Relaxed structures: amorphous Si84H8N8 at 2.337 g/cm³

A learned potential made each cell by melting and quenching, and DFT then relaxed it at 0 K.

A cell of the glass, at a fixed density (H8N8Si87), relaxed in r2SCAN+rVV10:
103
Lattice="12.2126 0 0 0 12.2126 0 0 0 12.2126" pbc="T T T"
H 10.214 6.524 0.09
Si 11.362 3.728 0.207
Si 4.728 11.251 0.249
Si 1.872 4.829 0.317
Si 3.82 1.183 0.39
H 8.178 6.388 0.48
Si 5.668 4.815 0.579
H 9.397 7.926 0.66
Si 0.813 10.45 0.695
Si 3.02 7.798 0.785
H 0.023 9.184 0.782
Si 8.057 8.516 0.926
Si 9.178 3.439 1.104
N 0.528 4.156 1.221
Si 8.484 10.754 1.182
H 2.985 4.842 1.317
Si 3.023 10.068 1.422
Si 11.884 0.091 1.693
Si 6.377 11.5 1.824
Si 6.552 1.624 1.936
Si 3.341 1.403 2.685
Si 5.958 4.332 2.836
Si 0.291 4.436 2.917
H 12.054 8.531 2.924
Si 9.875 11.671 2.856
Si 3.536 7.236 2.973
Si 7.483 7.964 3.179
Si 1.224 0.648 3.359
Si 8.298 1.205 3.507
Si 8.277 3.844 3.475
Si 10.305 5.124 3.637
Si 5.648 6.534 3.599
Si 3.884 3.508 3.664
Si 3.651 9.518 3.669
Si 2.342 5.346 3.797
Si 5.888 10.498 3.874
Si 0.2 2.486 4.235
Si 9.474 7.155 4.167
Si 11.331 8.473 4.233
N 7.135 9.341 4.231
Si 4.318 1.032 4.823
Si 10.188 1.974 4.809
Si 10.692 10.625 4.915
Si 6.56 0.293 4.975
Si 0.685 11.373 5.147
N 4.097 2.745 5.235
Si 2.217 9.565 5.531
Si 10.482 4.1 5.706
Si 0.865 7.652 5.664
Si 7.5 9.311 5.945
Si 7.699 4.393 5.95
Si 5.571 6.694 5.962
Si 1.908 5.569 6.083
N 7.183 6.018 6.207
Si 0.478 3.712 6.252
Si 8.51 7.205 6.27
N 6.56 3.257 6.583
Si 4.794 3.298 6.732
Si 8.94 10.992 6.725
Si 9.422 1.09 6.787
Si 7.171 1.612 6.826
N 9.205 4.396 6.847
Si 3.419 12.166 6.823
H 0.066 7.98 7.018
Si 4.004 5.461 7.211
Si 1.056 0.017 7.251
Si 5.734 8.606 7.33
Si 3.695 9.909 7.373
Si 0.501 2.166 7.954
Si 4.224 1.564 8.25
Si 9.559 4.219 8.545
Si 9.085 7.382 8.496
N 8.741 10.65 8.491
Si 10.491 2.005 8.687
Si 0.067 7.95 8.651
N 11.466 9.487 8.844
Si 6.381 1.011 8.884
Si 0.007 11.075 9.122
Si 10.877 6.101 9.166
Si 9.742 9.417 9.202
Si 6.9 7.122 9.251
Si 2.307 2.247 9.404
Si 3.715 5.973 9.545
Si 7.411 11.256 9.561
Si 3.288 9.705 9.688
Si 7.627 4.817 9.829
Si 2.123 7.657 9.756
Si 10.699 0.35 10.314
Si 6.694 2.717 10.398
Si 5.501 10.092 10.537
Si 2.906 4.068 10.583
H 9.557 9.509 10.679
Si 1.621 10.961 10.753
Si 1.894 0.98 11.274
Si 6.497 8.168 11.349
Si 11.284 5.949 11.448
Si 8.698 11.981 11.415
Si 4.751 3.077 11.592
Si 4.725 6.718 11.716
Si 1.183 6.961 11.815
Si 11.929 1.474 11.966
Si 7.918 1.82 12.198
Si 7.91 5.024 12.166

A cell of the glass, at a fixed density (H9N9Si90), relaxed in r2SCAN+rVV10:
108
Lattice="12.3683 0 0 0 12.3683 0 0 0 12.3683" pbc="T T T"
Si 6.426 6.853 0.025
N 3.377 2.94 0.127
Si 12.276 3.178 0.129
Si 8.548 3.189 0.316
Si 11.129 12.181 0.347
Si 4.951 3.645 0.526
H 10.961 5.898 0.663
Si 7.188 10.675 0.73
H 12.021 4.465 0.819
Si 9.816 8.516 0.814
N 0.808 2.166 1.227
Si 3.926 11.999 1.234
Si 6.155 0.288 1.366
Si 12.028 8.729 1.441
Si 2.498 2.382 1.495
H 0.176 10.117 1.675
N 2.999 0.829 2.022
Si 12.298 0.893 2.122
Si 3.015 7.82 2.174
Si 6.47 7.152 2.335
Si 9.187 3.405 2.536
Si 6.213 9.458 2.519
Si 3.898 10.002 2.572
H 9.067 11.475 2.63
Si 8.773 7.444 2.662
H 0.566 5.921 2.79
N 2.889 3.386 2.909
Si 4.513 4.088 2.885
Si 0.843 7.38 2.952
Si 1.906 0.442 3.325
H 7.935 3.194 3.337
Si 4.474 6.394 3.333
Si 10.624 1.813 3.424
Si 9.646 5.452 3.474
Si 6.718 0.79 3.648
Si 8.991 0.176 3.693
Si 10.826 10.192 4.274
Si 2.387 2.492 4.359
H 8.43 5.456 4.389
Si 2.823 11.032 4.407
Si 5.949 2.874 4.484
Si 9.101 8.65 4.617
Si 6.937 9.601 4.687
Si 0.67 10.294 5.043
Si 1.243 8.093 5.149
Si 3.568 7.33 5.354
Si 10.801 5.247 5.507
Si 6.371 11.734 5.465
Si 11.007 1.971 5.747
Si 9.723 11.611 5.718
Si 4.206 2.081 5.784
Si 4.141 12.074 6.036
Si 5.672 8.168 6.075
Si 0.956 2.402 6.195
N 10.975 0.311 6.328
Si 9.929 7.242 6.311
Si 7.136 3.81 6.383
Si 9.526 3.568 6.512
N 1.325 0.697 6.646
Si 0.104 11.861 6.671
Si 2.706 5.759 6.835
Si 12.105 7.727 6.908
Si 0.37 5.506 6.957
Si 6.58 6.163 6.959
Si 3.426 3.627 7.406
Si 8.079 11.081 7.423
N 1.87 2.88 7.66
Si 6.033 9.775 7.784
H 0.033 11.219 8.015
Si 8.525 6.741 8.134
Si 4.129 11.056 8.131
Si 1.945 1.203 8.225
Si 6.747 3.14 8.691
Si 10.147 3.599 8.756
Si 3.05 7.021 8.795
Si 11.49 8.753 8.888
Si 5.339 6.498 8.999
Si 9.275 9.588 9.016
Si 12.158 4.779 9.115
Si 2.795 9.359 9.064
N 8.328 8.121 9.206
Si 4.689 3.936 9.397
Si 8.312 4.765 9.473
Si 6.638 8.437 9.531
Si 8.447 12.207 9.51
Si 4.001 0.59 9.642
Si 10.245 1.436 9.598
Si 0.183 1.083 9.705
Si 6.469 1.16 10.048
Si 0.717 9.87 10.095
Si 11.687 6.819 10.256
Si 0.909 3.191 10.411
N 9.04 10.725 10.373
Si 3.188 2.723 10.768
Si 2.772 6.129 10.97
Si 3.876 9.577 11.142
Si 0.668 11.853 11.267
Si 4.914 5.441 11.354
H 1.696 5.219 11.459
Si 3.077 11.754 11.493
Si 6.139 9.135 11.628
Si 8.222 5.365 11.719
Si 0.586 8.216 11.713
Si 10.368 1.947 11.876
Si 10.16 6.577 11.968
Si 9.342 10.605 12.136
Si 6.561 2.061 12.288
Si 2.771 7.962 12.295

A cell of the glass, at a fixed density (H8N8Si87), relaxed in r2SCAN+rVV10:
103
Lattice="12.2126 0 0 0 12.2126 0 0 0 12.2126" pbc="T T T"
Si 7.409 2.557 0.285
Si 3.138 11.108 0.519
Si 3.672 3.676 0.814
H 0.588 7.915 0.817
Si 6.177 6.681 0.872
Si 9.738 7.466 1.029
Si 1.914 5.19 1.087
Si 12.202 3.733 1.194
Si 8.959 5.306 1.175
Si 1.912 2.291 1.263
Si 8.127 0.709 1.507
N 7.237 5.467 1.588
Si 6.256 11.6 1.793
Si 6.466 3.945 2.003
Si 11.681 0.565 2.241
N 4.731 4.18 2.163
Si 11.718 10.409 2.159
Si 10.295 4.138 2.736
Si 5.195 7.887 2.662
Si 4.072 11.876 2.682
N 2.233 5.266 2.797
Si 6.832 9.535 2.754
Si 8.916 8.409 3.098
Si 1.061 8.732 3.138
Si 9.631 1.171 3.183
Si 2.841 1.605 3.236
N 9.335 2.87 3.524
Si 3.64 4.51 3.512
Si 1.156 6.385 3.637
Si 7.635 3.251 3.943
Si 3.278 8.764 3.905
Si 0.782 0.991 4.05
Si 10.326 10.016 4.022
N 3.401 2.941 4.244
Si 11.512 5.239 4.373
Si 5.591 6.518 4.552
H 0.321 2.252 4.718
N 4.081 5.664 4.701
Si 3.938 10.821 4.783
Si 6.189 10.162 4.882
H 0.002 4.08 5.02
Si 9.533 11.998 5.031
Si 8.539 7.138 5.067
Si 7.312 5.167 5.215
Si 2.803 6.781 5.235
Si 0.046 9.36 5.191
Si 6.422 1.854 5.428
Si 0.671 11.59 5.697
Si 7.317 11.95 5.703
Si 4.056 2.368 5.778
Si 6.602 8.149 5.955
Si 10.423 6.307 6.121
Si 2.732 0.259 6.377
Si 11.021 0.496 6.772
Si 11.797 7.977 7.039
H 4.226 9.192 7.041
Si 2.287 5.736 7.268
H 6.602 8.092 7.443
Si 0.911 1.775 7.523
Si 7.365 2.532 7.452
Si 4.075 4.131 7.49
Si 6.537 4.713 7.501
Si 0.431 4.145 7.682
Si 10.3 4.536 7.684
Si 9.7 2.26 7.77
Si 6.711 11.271 7.826
Si 4.714 10.096 8.131
H 4.903 6.791 8.371
Si 2.862 11.413 8.485
Si 1.313 7.432 8.581
Si 10.429 9.061 8.595
Si 10.701 11.448 8.698
N 7.185 5.742 8.808
Si 8.503 10.225 8.863
Si 6.96 0.991 9.107
Si 8.81 5.315 9.423
Si 3.002 3.233 9.469
Si 5.903 6.81 9.49
Si 2.12 1.1 9.553
Si 1.68 9.571 9.555
Si 9.225 0.682 9.766
H 9.529 6.568 9.815
Si 0.772 3.992 9.972
Si 5.121 9.072 10.142
Si 0.813 6.242 10.543
Si 11.713 9.382 10.497
H 7.893 7.104 10.77
N 5.98 10.393 10.905
Si 4.648 3.496 11.012
Si 5.881 1.556 11.056
Si 7.68 10.09 11.06
Si 4.899 5.811 11.295
Si 11.307 2.987 11.373
Si 9.08 3.941 11.425
Si 3.076 9.073 11.412
Si 1.851 0.654 11.846
Si 2.75 6.768 11.803
Si 5.273 11.63 11.905
Si 8.955 11.787 11.897
Si 11.762 7.57 12.001
Si 7.85 7.973 11.989
Si 11.792 0.78 12.129
Si 11.006 10.807 12.147

A cell of the glass, at a fixed density (H9N9Si91), relaxed in r2SCAN+rVV10:
109
Lattice="12.4116 0 0 0 12.4116 0 0 0 12.4116" pbc="T T T"
N 6.608 1.789 0.04
Si 8.243 7.005 0.149
Si 4.743 6.838 0.343
Si 4.531 4.465 0.786
N 1.293 4.675 0.766
Si 12.183 7.889 0.819
Si 6.635 10.417 0.787
H 9.143 1.442 0.876
Si 10.629 1.572 1.044
Si 2.763 10.559 1.009
Si 12.189 5.495 1.119
Si 11.493 11.83 1.212
Si 6.051 2.789 1.39
H 5.355 10.261 1.548
Si 2.757 1.499 1.628
Si 2.476 3.864 1.77
Si 1.279 12.101 2.108
Si 7.272 6.863 2.309
Si 4.999 7.509 2.539
Si 7.193 4.462 2.612
Si 7.905 10.584 2.727
Si 4.864 1.362 2.891
Si 3.664 9.388 2.872
Si 12.165 8.819 3.023
Si 10.034 11.593 2.974
Si 11.187 5.296 3.187
Si 10.613 2.249 3.308
Si 9.243 4.07 3.607
Si 8.36 8.439 3.703
Si 10.514 7.411 3.767
N 10.061 0.71 3.855
Si 6.258 11.966 3.876
Si 2.178 3.916 4.016
Si 1.792 8.288 3.978
Si 0.839 11.971 4.467
Si 12.32 3.399 4.637
Si 5.855 4.492 4.582
Si 2.462 6.133 4.599
Si 11.324 10.532 4.631
Si 4.224 2.766 4.73
Si 4.715 6.551 4.708
Si 4.616 10.43 4.731
Si 9.998 0.07 5.472
Si 7.96 4.215 5.606
Si 7.658 0.309 5.655
Si 2.598 11.133 5.798
Si 0.22 1.356 5.994
Si 10.435 7.053 6.043
Si 7.705 8.429 6.005
Si 5.285 8.494 6.051
Si 1.444 9.106 6.215
Si 11.689 5.018 6.305
N 10.988 1.03 6.535
Si 11.472 9.144 6.516
Si 1.541 5.464 6.571
N 8.731 7.104 6.589
Si 8.049 2.302 6.83
H 5.269 11.306 6.995
Si 4.223 2.099 7.054
N 1.226 1.26 7.431
Si 7.997 5.724 7.365
Si 6.658 11.661 7.416
Si 2.709 0.289 7.541
Si 10.2 1.997 7.796
Si 2.926 3.984 7.774
Si 4.984 5.27 7.835
Si 1.614 7.396 7.784
Si 7.95 9.828 7.866
Si 6.314 1.985 8.319
Si 11.438 4.011 8.357
Si 4.54 9.224 8.371
Si 10.197 9.789 8.401
Si 1.088 2.637 8.567
N 6.533 0.314 8.767
H 4.553 6.369 8.989
H 6.665 7.239 9.02
Si 9.348 5.488 9.242
Si 3.39 7.443 9.232
Si 3.064 10.98 9.319
Si 6.564 8.686 9.43
Si 0.105 7.711 9.463
Si 10.203 7.75 9.635
N 6.483 2.901 9.791
Si 5.484 4.314 9.898
Si 10.206 1.133 9.979
H 8.163 11.094 9.992
Si 11.181 11.236 9.957
Si 0.004 5.429 10.145
Si 0.88 9.968 10.088
Si 7.427 12.361 10.193
H 0.584 0.233 10.389
N 8.55 1.239 10.536
Si 1.006 1.643 10.691
H 6.253 5.307 10.728
Si 7.554 2.546 11.133
Si 3.695 3.641 11.188
Si 8.606 4.848 11.4
Si 11.431 2.465 11.51
Si 1.846 5.011 11.515
Si 2.829 7.157 11.478
Si 3.903 11.742 11.521
Si 3.034 1.471 11.735
Si 10.914 4.711 11.763
Si 6.499 8.383 11.808
Si 10.199 8.22 12.001
Si 10.319 10.578 12.01
Si 6.151 0.059 12.078
Si 1.527 9.027 12.146
H 8.988 11.241 12.19

A cell of the glass, at a fixed density (H8N8Si87), relaxed in r2SCAN+rVV10:
103
Lattice="12.2126 0 0 0 12.2126 0 0 0 12.2126" pbc="T T T"
Si 3.553 0.786 0.064
Si 7.168 8.285 0.116
Si 2.689 9.439 0.096
Si 1.253 0.717 0.432
Si 0.511 8.736 0.393
Si 3.924 3.065 0.477
Si 9.38 8.919 0.727
Si 10.74 4.517 0.949
Si 6.193 2.923 1.062
Si 10.066 0.795 1.198
Si 7.066 5.062 1.188
Si 5.785 8.437 2.02
Si 3.906 9.919 2.028
Si 4.278 0.055 2.202
Si 0.278 3.482 2.246
Si 3.347 5.705 2.201
Si 6.588 11.654 2.209
Si 12.154 1.094 2.309
Si 2.682 3.469 2.396
Si 9.003 5.187 2.457
Si 5.579 6.155 2.687
Si 0.403 8.528 2.66
Si 8.389 0.801 2.89
Si 10.241 8.726 2.944
H 0.893 9.906 3.031
Si 7.37 9.612 3.271
Si 6.822 2.449 3.376
Si 2.213 7.275 3.545
Si 3.22 1.688 3.889
Si 9.297 6.925 4.079
Si 3.457 9.16 4.188
Si 0.272 11.954 4.241
Si 12.167 4.324 4.381
Si 10.71 10.426 4.416
Si 8.108 4.075 4.517
H 5.647 12.076 4.557
Si 6.338 5.577 4.903
Si 8.999 11.931 4.923
Si 6.794 11.217 4.989
Si 5.19 2.102 5.149
Si 1.35 2.549 5.243
Si 0.998 6.302 5.24
Si 5.754 9.091 5.181
Si 10.149 5.069 5.348
Si 2.021 10.634 5.35
Si 7.485 7.451 5.691
Si 0.056 9.324 5.822
N 12.165 7.57 5.909
Si 11.997 1.068 6.14
Si 5.001 4.2 6.258
Si 2.693 4.032 6.405
Si 9.645 1.239 6.552
Si 7.838 2.702 6.569
N 1.813 5.53 6.59
N 10.601 5.544 7.002
Si 6.099 1.069 7.095
H 11.938 9.781 7.21
Si 5.82 10.817 7.163
Si 11.295 7.094 7.347
Si 3.368 11.173 7.368
H 3.101 9.747 7.747
H 9.981 3.275 8.029
Si 8.379 7.782 7.989
H 5.256 8.004 8.026
N 10.115 8.187 7.985
Si 1.751 6.076 8.195
Si 0.06 0.298 8.348
Si 10.75 4.486 8.363
N 0.295 6.956 8.549
N 2.709 7.471 8.502
Si 2.747 3.357 8.645
H 12.115 4 8.597
Si 7.643 3.757 8.692
Si 5.239 3.984 8.735
Si 9.933 0.668 8.814
Si 7.312 9.822 8.789
Si 4.262 7.817 9.139
Si 1.311 8.252 9.197
N 1.961 4.758 9.311
Si 0.446 10.4 9.349
Si 5.349 1.523 9.367
Si 10.632 9.145 9.395
Si 1.7 1.436 9.513
Si 8.47 5.822 9.501
Si 9.201 10.905 9.721
N 10.162 5.319 9.768
Si 3.582 12.207 9.875
Si 8.76 2.269 10.185
Si 4.905 5.882 10.366
Si 4.033 9.806 10.455
H 1.4 7.963 10.648
Si 1.227 4.732 10.938
Si 6.283 9.874 10.898
Si 11.225 5.703 11.137
Si 6.82 1.576 11.298
Si 0.477 2.458 11.262
Si 7.033 6.174 11.361
Si 10.894 7.955 11.437
Si 0.788 10.847 11.689
Si 10.349 2.583 11.876
Si 3.274 5.258 12.038
Si 9.336 11.138 12.118
Si 7.06 11.64 12.149

A cell of the glass, at a fixed density (H9N9Si91), relaxed in r2SCAN+rVV10:
109
Lattice="12.4116 0 0 0 12.4116 0 0 0 12.4116" pbc="T T T"
Si 6.849 1.358 0.032
Si 5.118 3.022 0.115
Si 9.609 9.335 0.086
Si 1.129 10.088 0.083
H 5.035 5.567 0.207
Si 3.765 6.356 0.281
Si 6.465 11.426 0.279
Si 12.262 3.463 0.455
Si 8.631 2.631 0.856
Si 11.629 6.569 1.093
Si 11.765 8.886 1.113
Si 2.187 1.443 1.608
Si 7.977 10.126 1.575
Si 2.331 11.485 1.563
H 10.359 6.334 1.862
Si 11.057 12.41 1.876
Si 10.712 2.338 1.966
Si 0.774 5.055 1.981
Si 4.626 11.217 1.967
Si 7.316 6.354 2.144
Si 4.348 8.963 2.102
Si 4.433 3.813 2.314
Si 2.944 5.696 2.333
Si 6.536 8.508 2.564
Si 7.793 3.059 3.002
Si 9.029 11.685 2.989
Si 0.479 2.001 3.12
Si 0.542 11.61 3.104
Si 3.695 1.9 3.423
Si 6.246 4.695 3.377
Si 11.902 9.409 3.413
Si 3.203 7.647 3.73
Si 7.393 0.845 3.833
Si 5.182 0.015 3.908
Si 9.838 3.183 4.036
Si 0.077 4.257 4.04
Si 8.349 7.185 4.098
N 10.806 4.584 4.403
Si 1.436 8.963 4.716
Si 10.397 10.85 4.698
Si 10.307 8.197 4.773
Si 6.648 8.657 4.904
Si 1.06 0.563 4.999
Si 2.531 2.46 5.422
N 11.273 7.054 5.645
Si 4.729 7.345 5.587
Si 2.373 11.042 5.589
Si 6.305 4.786 5.701
N 9.868 9.579 5.758
Si 11.352 0.224 5.862
Si 1.326 4.393 5.93
Si 10.605 5.447 5.924
Si 9.786 1.93 5.997
Si 8.304 5.952 6.076
Si 4.866 11.198 6.109
Si 7.681 0.968 6.192
N 4.911 5.699 6.267
Si 0.326 7.675 6.368
H 1.257 6.484 6.508
Si 6.314 2.765 6.893
Si 4.025 2.542 7.219
Si 8.949 9.704 7.242
Si 7.141 11.281 7.247
Si 4.212 8.952 7.277
H 2.614 5.519 7.54
Si 11.995 4.496 7.61
Si 4.011 4.995 7.622
Si 7.955 7.612 7.7
Si 4.057 0.26 7.837
Si 2.013 11.555 7.928
Si 10.431 2.797 8.073
Si 11.548 12.291 8.14
N 0.787 0.166 8.65
Si 0.043 8.442 8.555
Si 2.258 9.368 8.692
N 10.58 1.174 8.815
Si 5.832 8.04 8.776
Si 10.754 10.161 8.797
H 1.321 2.764 8.883
Si 6.855 3.288 9.172
Si 11.64 6.249 9.318
Si 9.282 6.591 9.325
N 4.865 12.346 9.35
Si 8.949 4.2 9.351
Si 4.684 6.09 9.59
Si 6.515 11.825 9.559
Si 1.169 1.52 9.69
Si 7.587 1.36 10.243
H 1.626 5.526 10.189
Si 9.889 0.946 10.422
N 2.655 1.334 10.601
Si 3.736 12.402 10.645
Si 2.63 6.504 10.719
H 2.942 11.161 10.728
Si 2.483 8.844 10.94
Si 6.37 9.006 10.882
Si 10.165 10.994 10.913
Si 5.937 4.634 10.96
N 6.483 10.776 11.005
Si 8.387 7.733 11.267
Si 12.008 1.622 11.421
H 2.223 3.686 11.649
Si 11.371 5.275 11.569
Si 9.261 4.269 11.673
H 4.46 0.151 11.921
Si 2.926 2.405 11.961
Si 11.971 11.804 12.129
Si 4.439 8.53 12.222
Si 7.639 5.781 12.27
